Relaxed crystal structures

VO2 (Pnma), relaxed in PBE:
{"group": "Pnma", "cell": {"a": 9.408, "b": 2.849, "c": 4.881}, "sites": [["V", "4c", 0.1387, 0.25, 0.0813], ["O", "4c", 0.2697, 0.25, 0.3631], ["O", "4c", 0.4736, 0.25, 0.7077]]}

V2O3 (R-3c), relaxed in PBE:
{"group": "R-3c", "cell": {"a": 4.883, "c": 14.257}, "sites": [["V", "12c", 0, 0, 0.3418], ["O", "18e", 0.3229, 0, 0.25]]}

VO (Pmmn), relaxed in PBE:
{"group": "Pmmn", "origin": 2, "cell": {"a": 3.184, "b": 4.182, "c": 2.866}, "sites": [["V", "2a", 0.25, 0.25, 0.1869], ["O", "2b", 0.25, 0.75, 0.3045]]}

VBO3 (C2/c), relaxed in PBE:
{"group": "C2/c", "cell": {"a": 9.547, "b": 8.349, "c": 4.855, "beta": 112.25}, "sites": [["V", "4e", 0, 0.894, 0.25], ["V", "4e", 0, 0.2698, 0.25], ["B", "8f", 0.2976, 0.0742, 0.3206], ["O", "8f", 0.1282, 0.0873, 0.1863], ["O", "8f", 0.3774, 0.2264, 0.3314], ["O", "8f", 0.3446, 0.9556, 0.1495]]}

VBO3 (C2/c), relaxed in PBE:
{"group": "C2/c", "cell": {"a": 8.871, "b": 8.436, "c": 4.564, "beta": 100.7}, "sites": [["V", "4e", 0, 0.8947, 0.25], ["V", "4e", 0, 0.2773, 0.25], ["B", "8f", 0.3065, 0.078, 0.2016], ["O", "8f", 0.1312, 0.0898, 0.1501], ["O", "8f", 0.3741, 0.2185, 0.3562], ["O", "8f", 0.3524, 0.0612, 0.9015]]}

V3B2O8 (C2/m), relaxed in PBE:
{"group": "C2/m", "cell": {"a": 9.13, "b": 5.41, "c": 4.752, "beta": 110.11}, "sites": [["V", "2a", 0, 0, 0], ["V", "4h", 0, 0.2849, 0.5], ["B", "4i", 0.3168, 0, 0.8699], ["O", "4i", 0.3648, 0, 0.2002], ["O", "4i", 0.863, 0, 0.2582], ["O", "8j", 0.1241, 0.2776, 0.2398]]}

V3B2O8 (C2/m), relaxed in PBE:
{"group": "C2/m", "cell": {"a": 9.088, "b": 5.567, "c": 4.749, "beta": 110.82}, "sites": [["V", "2a", 0, 0, 0], ["V", "4h", 0, 0.2736, 0.5], ["B", "4i", 0.3241, 0, 0.8718], ["O", "4i", 0.3688, 0, 0.2069], ["O", "4i", 0.8653, 0, 0.258], ["O", "8j", 0.1252, 0.2801, 0.2374]]}

VBO3 (P-1), relaxed in PBE:
{"group": "P-1", "cell": {"a": 5.999, "b": 6.097, "c": 4.533, "alpha": 96.3, "beta": 98.4, "gamma": 83.47}, "sites": [["V", "2i", 0.0954, 0.9031, 0.2832], ["V", "2i", 0.2541, 0.7411, 0.724], ["B", "2i", 0.2319, 0.3853, 0.1928], ["B", "2i", 0.3978, 0.2358, 0.709], ["O", "2i", 0.0491, 0.2207, 0.1407], ["O", "2i", 0.2292, 0.0616, 0.6538], ["O", "2i", 0.1471, 0.5936, 0.3516], ["O", "2i", 0.6109, 0.15, 0.8644], ["O", "2i", 0.2942, 0.4229, 0.8977], ["O", "2i", 0.4282, 0.292, 0.4008]]}

AlV2O4 (Fd-3m), relaxed in PBE:
{"group": "Fd-3m", "origin": 2, "cell": {"a": 8.281}, "sites": [["Al", "8a", 0.125, 0.125, 0.125], ["V", "16d", 0.5, 0.5, 0.5], ["O", "32e", 0.2495, 0.2495, 0.2495]]}

V2BO4 (Fd-3m), relaxed in PBE:
{"group": "Fd-3m", "origin": 2, "cell": {"a": 7.745}, "sites": [["B", "8a", 0.125, 0.125, 0.125], ["V", "16d", 0.5, 0.5, 0.5], ["O", "32e", 0.2364, 0.2364, 0.2364]]}
